Relaxed point defects in S8O (Pca21)

Each is one defect in a periodic cell, named by the atoms that it adds and removes. Nearby atoms may have rearranged, and its site needn't be the most stable one. Unless it was free, the lattice is the bulk crystal's, which may come from another functional.

One interstitial K atom (KO8S64, charge +1), loosely relaxed in r2SCAN+rVV10:
73
Lattice="0 8.0104 -7.9094 0 -8.0104 -7.9094 -13.1763 0 0" pbc="T T T"
S -12.933 0.139 -15.555
S -4.56 0.098 -14.634
S -11.33 -0.306 -14.442
O -2.37 1.56 -13.277
O -9.026 -1.675 -13.229
S -5.459 -2.635 -12.732
S -12.06 2.599 -12.749
S -12.868 -3.717 -11.987
S -3.124 1.538 -12.002
S -6.173 3.689 -11.976
S -9.732 -1.581 -11.931
S -6.927 0.174 -11.855
S -0.345 -0.206 -11.765
S -5.425 -1.154 -11.321
S -12.024 1.156 -11.296
S -9.312 4.417 -11.184
S -2.744 -4.482 -11.041
S -2.724 3.512 -11.038
S -9.303 -3.547 -10.944
S -8.529 -0.165 -10.721
S -1.961 0.196 -10.678
O -10.793 -1.424 -9.366
O -4.256 1.6 -9.384
O -4.165 -6.467 -9.31
O -10.659 6.559 -9.21
K -10.288 -6.568 -9.059
S -7.478 -5.386 -8.793
S -7.859 2.585 -8.807
S -1.21 5.414 -8.798
S -1.491 -2.384 -8.673
S -11.917 -4.077 -8.619
S -11.581 3.616 -8.616
S -5.083 4.441 -8.53
S -4.814 -3.548 -8.428
S -10.099 -1.446 -8.06
S -3.543 1.584 -8.087
S -0.406 3.696 -8.061
S -3.427 -6.508 -8.028
S -6.837 -3.657 -7.966
S -7.082 4.28 -7.983
S -0.656 -4.066 -7.872
S -6.305 -0.192 -7.901
S -12.908 0.292 -7.883
S -10.038 6.428 -7.865
S -6.176 7.767 -7.824
S -7.827 1.121 -7.38
S -7.585 -6.822 -7.314
S -1.308 -0.917 -7.272
S -1.264 6.785 -7.289
S -10.609 -3.459 -7.224
S -3.973 3.551 -7.135
S -10.49 4.405 -7.139
S -3.831 -4.559 -7.022
S -11.297 -0.115 -6.776
S -4.692 0.184 -6.798
O -8.984 -1.54 -5.417
O -2.486 1.577 -5.375
S -12.106 2.637 -4.988
S -5.337 -2.653 -4.904
S -8.156 -4.431 -4.671
S -1.709 4.445 -4.565
S -1.649 -3.57 -4.521
S -8.237 3.532 -4.443
S -9.646 -1.57 -4.098
S -3.187 1.557 -4.075
S -12.808 -3.705 -4.017
S -0.456 -0.229 -4.015
S -6.216 3.695 -3.956
S -6.778 0.149 -3.905
S -12.078 1.095 -3.651
S -5.255 -1.191 -3.489
S -1.963 0.191 -2.786
S -8.313 -0.376 -2.747

One interstitial K atom (KO8S64, charge -1), loosely relaxed in r2SCAN+rVV10:
73
Lattice="0 8.0104 -7.9094 0 -8.0104 -7.9094 -13.1763 0 0" pbc="T T T"
S -0.137 0.146 -15.232
S -4.692 0.083 -14.6
S -11.702 -0.233 -14.075
O -8.708 -1.407 -13.254
O -2.534 1.469 -13.217
S -12.133 2.571 -12.652
S -5.385 -2.561 -12.614
S -9.58 -1.329 -12.081
S -12.829 -3.619 -11.968
S -6.16 3.723 -12.028
S -3.234 1.496 -11.911
S -0.407 -0.172 -11.693
S -6.788 0.298 -11.669
S -9.295 4.487 -11.353
S -9.321 -3.344 -11.061
S -5.388 -1.142 -11.136
S -12.174 1.226 -11.098
S -2.811 3.506 -11.053
S -2.679 -4.536 -11.022
S -8.477 0.005 -10.655
S -2.051 0.163 -10.586
O -10.835 -1.4 -9.375
O -4.305 1.623 -9.299
S -1.212 5.304 -8.926
S -7.674 -5.426 -8.809
K -10.572 -7.172 -8.725
S -1.329 -2.526 -8.659
S -11.662 -4.182 -8.595
S -7.877 2.761 -8.637
S -9.752 5.846 -8.619
S -4.871 -3.689 -8.544
S -11.745 3.309 -8.542
S -4.962 4.44 -8.444
S -10.088 -1.385 -8.101
S -0.574 3.507 -8.142
S -3.439 -6.623 -7.98
S -6.881 -3.722 -8.025
S -3.538 1.541 -8.037
S -0.441 -4.201 -7.9
S -6.386 -0.102 -7.832
S -12.942 0.256 -7.79
S -6.944 4.396 -7.847
S -6.276 7.757 -7.835
S -11.103 5.031 -7.413
S -7.72 -6.861 -7.333
S -1.486 6.624 -7.337
S -10.457 -3.405 -7.204
S -1.246 -1.091 -7.21
S -7.836 1.266 -7.238
S -3.85 -4.615 -7.099
S -3.867 3.513 -7.057
S -4.729 0.169 -6.76
S -11.279 -0.108 -6.746
O -8.808 -1.486 -5.555
O -2.371 1.522 -5.364
S -12.021 2.775 -4.996
S -5.297 -2.621 -4.934
S -8.124 -4.401 -4.799
S -1.714 -3.62 -4.558
S -8.265 3.716 -4.547
S -1.677 4.448 -4.536
S -9.557 -1.517 -4.272
S -12.883 -3.685 -4.006
S -0.208 -0.152 -3.97
S -3.041 1.48 -4.045
S -6.26 3.758 -3.977
S -6.717 0.201 -3.945
S -11.884 1.254 -3.639
S -5.227 -1.176 -3.495
S -8.319 -0.313 -2.865
S -1.735 0.201 -2.76
O -10.483 -1.507 -1.958
O -4.107 1.393 -1.392

One interstitial K atom (KO8S64, atomic moments summing to 0.7 μB), loosely relaxed in r2SCAN+rVV10:
73
Lattice="0 8.0104 -7.9094 0 -8.0104 -7.9094 -13.1763 0 0" pbc="T T T"
S -11.527 -0.38 -14.679
S -4.694 0.239 -14.71
O -9.301 -1.589 -13.407
O -2.441 1.503 -13.302
K -9.369 1.215 -13.074
S -5.448 -2.484 -12.814
S -12.224 2.59 -12.795
S -9.983 -1.757 -12.056
S -12.791 -3.721 -12.036
S -3.167 1.479 -12.012
S -5.973 3.897 -11.876
S -0.396 -0.266 -11.806
S -6.7 0.358 -11.549
S -5.273 -1.1 -11.289
S -12.135 1.15 -11.321
S -9.373 -3.646 -11.208
S -9.195 4.517 -11.228
S -2.707 -4.47 -11.126
S -2.756 3.446 -11.041
S -1.998 0.108 -10.697
S -8.346 -0.028 -10.476
O -4.156 -6.397 -9.389
O -10.865 -1.65 -9.356
O -4.194 1.576 -9.355
O -10.823 6.433 -9.417
S -7.647 -5.307 -9.059
S -1.281 5.323 -8.925
S -1.142 -2.633 -8.797
S -7.733 2.621 -8.79
S -4.892 -3.512 -8.557
S -11.611 3.561 -8.643
S -11.531 -4.466 -8.478
S -4.956 4.459 -8.487
S -3.458 -6.428 -8.086
S -6.92 -3.655 -8.12
S -10.071 -1.549 -8.123
S -3.469 1.55 -8.063
S -0.431 3.674 -8.069
S -10.177 6.431 -8.087
S -0.368 -4.316 -7.952
S -6.973 4.339 -7.983
S -6.187 7.836 -8.029
S -13.045 -7.872 -7.939
S -6.275 -0.157 -7.86
S -12.86 0.183 -7.907
S -7.729 -6.835 -7.712
S -1.383 6.797 -7.523
S -1.171 -1.163 -7.375
S -7.719 1.218 -7.287
S -10.501 4.428 -7.23
S -3.875 -4.455 -7.129
S -10.444 -3.533 -7.09
S -3.878 3.525 -7.098
S -11.237 -0.171 -6.811
S -4.629 0.168 -6.776
O -8.954 -1.463 -5.473
O -2.362 1.586 -5.447
S -12.045 2.582 -4.949
S -5.145 -2.42 -4.764
S -7.899 -4.144 -4.698
S -8.187 3.572 -4.697
S -1.626 4.436 -4.63
S -1.749 -3.582 -4.544
S -9.666 -1.483 -4.177
S -3.102 1.568 -4.166
S -12.904 -3.693 -4.069
S -6.2 3.793 -4.124
S -0.331 -0.201 -3.959
S -6.88 0.273 -3.942
S -12.003 1.149 -3.489
S -5.314 -0.96 -3.354
S -8.502 -0.152 -2.859
S -1.933 0.198 -2.849
